Relaxed point defects in SbAs3Se6 (P21/m)

Each is one defect in a periodic cell, named by the atoms that it adds and removes. Nearby atoms may have rearranged, and its site needn't be the most stable one. Unless it was free, the lattice is the bulk crystal's, which may come from another functional.

As in place of one Se atom (As19Sb6Se35, charge +1), loosely relaxed in r2SCAN+rVV10:
60
Lattice="0 -11.426 0 -11.6417 0 0.0187 3.5917 0 -11.5815" pbc="T T T"
Se 1.798 -1.026 -11.559
Se 1.795 -8.627 -11.528
Se 1.811 -4.854 -11.504
As -0.901 -8.604 -10.903
As -0.886 -4.84 -10.873
As -0.88 -1.013 -10.913
Se -3.414 -8.626 -10.257
Se -3.394 -1.009 -10.272
Se -3.401 -4.838 -10.239
As 2.039 -10.544 -9.922
As 2.022 -2.933 -9.88
As 2.013 -6.74 -9.825
Se -0.175 -10.548 -8.977
Se -0.254 -6.722 -9.013
Se -0.232 -2.936 -9.025
Se -6.185 -2.809 -8.181
Se -6.234 -10.394 -8.122
Se -6.2 -6.551 -8.092
Se -9.23 -4.778 -7.386
As -4.568 -4.764 -7.351
Se -8.992 -0.965 -7.383
As -4.591 -0.975 -7.288
Se -9.21 -8.611 -7.182
As -4.596 -8.558 -7.242
Se -2.7 -6.621 -6.582
Se -2.653 -2.786 -6.592
Se -2.635 -10.396 -6.511
Sb 0.273 -0.945 -6.18
Sb -7.899 -6.667 -5.994
Sb -7.722 -2.875 -5.997
Sb -7.484 -10.435 -5.833
Sb -0.014 -4.719 -5.788
Sb -0.123 -8.518 -5.744
Se -5.61 -0.934 -5.073
Se -5.634 -8.515 -5.031
Se -5.377 -4.615 -4.971
As -3.526 -3.022 -4.402
Se 1.126 -2.794 -4.431
As 0.835 -10.582 -4.268
As -3.346 -6.57 -4.276
Se 1.141 -6.605 -4.324
As -3.109 -10.304 -4.175
Se -1.793 -8.324 -3.466
Se -1.883 -4.717 -3.524
Se -1.229 -0.198 -3.366
Se -7.83 -8.621 -2.42
Se -7.819 -4.81 -2.417
Se -7.781 -1.023 -2.385
As -10.138 -8.669 -1.755
As -10.135 -4.803 -1.732
As -10.096 -1.02 -1.705
Se -4.798 -10.525 -1.108
Se -4.811 -6.741 -1.104
Se -4.791 -2.905 -1.12
As -7.267 -10.527 -0.485
As -7.312 -6.721 -0.499
As -7.263 -2.91 -0.508
Se -10.094 -10.533 -0.072
Se -10.125 -6.725 -0.116
Se -10.08 -2.91 -0.063

As in place of one Se atom (As19Sb6Se35, atomic moments summing to 0.6 μB), relaxed in r2SCAN+rVV10:
60
Lattice="0 -11.426 0 -11.6417 0 0.0187 3.5917 0 -11.5815" pbc="T T T"
Se 1.972 -8.596 -11.527
Se 1.919 -4.775 -11.525
Se 1.937 -0.976 -11.524
As -0.826 -4.788 -11.017
As -0.804 -8.683 -10.885
As -0.833 -0.89 -10.911
Se -3.307 -4.752 -10.357
Se -3.274 -8.562 -10.349
Se -3.289 -0.941 -10.34
As 2.1 -10.511 -9.874
As 2.08 -6.715 -9.893
As 2.076 -2.871 -9.881
As -0.286 -10.519 -9.161
Se -0.211 -6.747 -9.105
Se -0.208 -2.82 -9.101
Se -6.174 -10.493 -8.134
Se -6.17 -6.685 -8.147
Se -6.179 -2.862 -8.13
Se -9.209 -8.627 -7.319
As -4.601 -8.592 -7.285
Se -9.193 -4.799 -7.306
As -4.596 -4.781 -7.279
Se -9.206 -0.986 -7.297
As -4.608 -0.976 -7.278
Se -2.557 -10.482 -6.525
Se -2.587 -6.665 -6.538
Se -2.586 -2.871 -6.523
Sb -7.835 -10.516 -6.011
Sb -7.832 -6.715 -6.031
Sb -7.834 -2.901 -6.004
Sb -0.24 -0.917 -5.564
Sb -0.25 -8.53 -5.545
Sb -0.232 -4.723 -5.55
Se -5.471 -8.571 -5.043
Se -5.485 -4.767 -5.044
Se -5.475 -0.951 -5.037
As -3.459 -10.457 -4.286
Se 1.126 -10.44 -4.269
As -3.467 -6.646 -4.292
Se 1.143 -6.628 -4.267
As -3.457 -2.842 -4.279
Se 1.136 -2.821 -4.265
Se -1.891 -8.56 -3.421
Se -1.886 -4.756 -3.428
Se -1.889 -0.946 -3.426
Se -7.8 -8.544 -2.467
Se -7.84 -4.72 -2.474
Se -7.817 -0.924 -2.472
As -10.101 -8.535 -1.692
As -10.126 -4.733 -1.689
As -10.103 -0.923 -1.69
Se -4.721 -6.566 -1.259
Se -4.721 -10.511 -1.221
Se -4.726 -2.914 -1.213
As -7.197 -10.465 -0.604
As -7.171 -6.643 -0.61
As -7.21 -2.866 -0.601
Se -9.953 -10.447 -0.051
Se -9.96 -6.646 -0.047
Se -9.961 -2.838 -0.039

As in place of one Se atom (As19Sb6Se35, charge -1), relaxed in r2SCAN+rVV10:
60
Lattice="0 -11.426 0 -11.6417 0 0.0187 3.5917 0 -11.5815" pbc="T T T"
Se 1.916 -8.579 -11.497
Se 1.911 -4.776 -11.482
Se 1.92 -0.983 -11.488
As -0.845 -8.577 -10.942
As -0.844 -4.771 -10.95
As -0.847 -0.959 -10.937
Se -3.322 -8.57 -10.318
Se -3.334 -4.765 -10.341
Se -3.324 -0.959 -10.317
As 2.071 -10.501 -9.853
As 2.049 -6.691 -9.834
As 2.045 -2.887 -9.822
Se -0.223 -10.497 -9.064
Se -0.249 -6.687 -9.069
Se -0.254 -2.882 -9.062
Se -6.071 -10.477 -8.152
Se -6.228 -6.619 -8.215
Se -6.23 -2.94 -8.225
As -4.75 -4.772 -7.406
Se -9.183 -8.622 -7.33
Se -9.288 -4.808 -7.28
Se -9.18 -0.971 -7.336
As -4.406 -8.672 -7.216
As -4.368 -0.828 -7.2
As -2.63 -10.469 -6.546
Se -2.534 -6.677 -6.51
Se -2.524 -2.839 -6.506
Sb -7.742 -10.514 -6.08
Sb -7.772 -6.707 -6.091
Sb -7.766 -2.892 -6.106
Sb -0.247 -8.533 -5.536
Sb -0.191 -4.714 -5.532
Sb -0.271 -0.899 -5.536
Se -5.485 -4.759 -5.098
Se -5.466 -8.558 -5.047
Se -5.467 -0.961 -5.047
Se 1.151 -10.437 -4.266
As -3.449 -6.627 -4.303
Se 1.146 -6.641 -4.255
As -3.45 -2.849 -4.3
Se 1.142 -2.804 -4.252
As -3.485 -10.446 -4.247
Se -1.895 -8.573 -3.421
Se -1.89 -4.755 -3.409
Se -1.9 -0.929 -3.413
Se -7.814 -8.57 -2.461
Se -7.804 -4.75 -2.469
Se -7.813 -0.936 -2.461
As -10.117 -8.571 -1.716
As -10.114 -4.745 -1.737
As -10.117 -0.927 -1.719
Se -4.763 -10.488 -1.177
Se -4.749 -6.68 -1.198
Se -4.749 -2.865 -1.2
As -7.227 -10.482 -0.563
As -7.231 -6.671 -0.588
As -7.226 -2.864 -0.593
Se -10.014 -10.468 -0.05
Se -10.007 -6.661 -0.082
Se -10.009 -2.849 -0.083
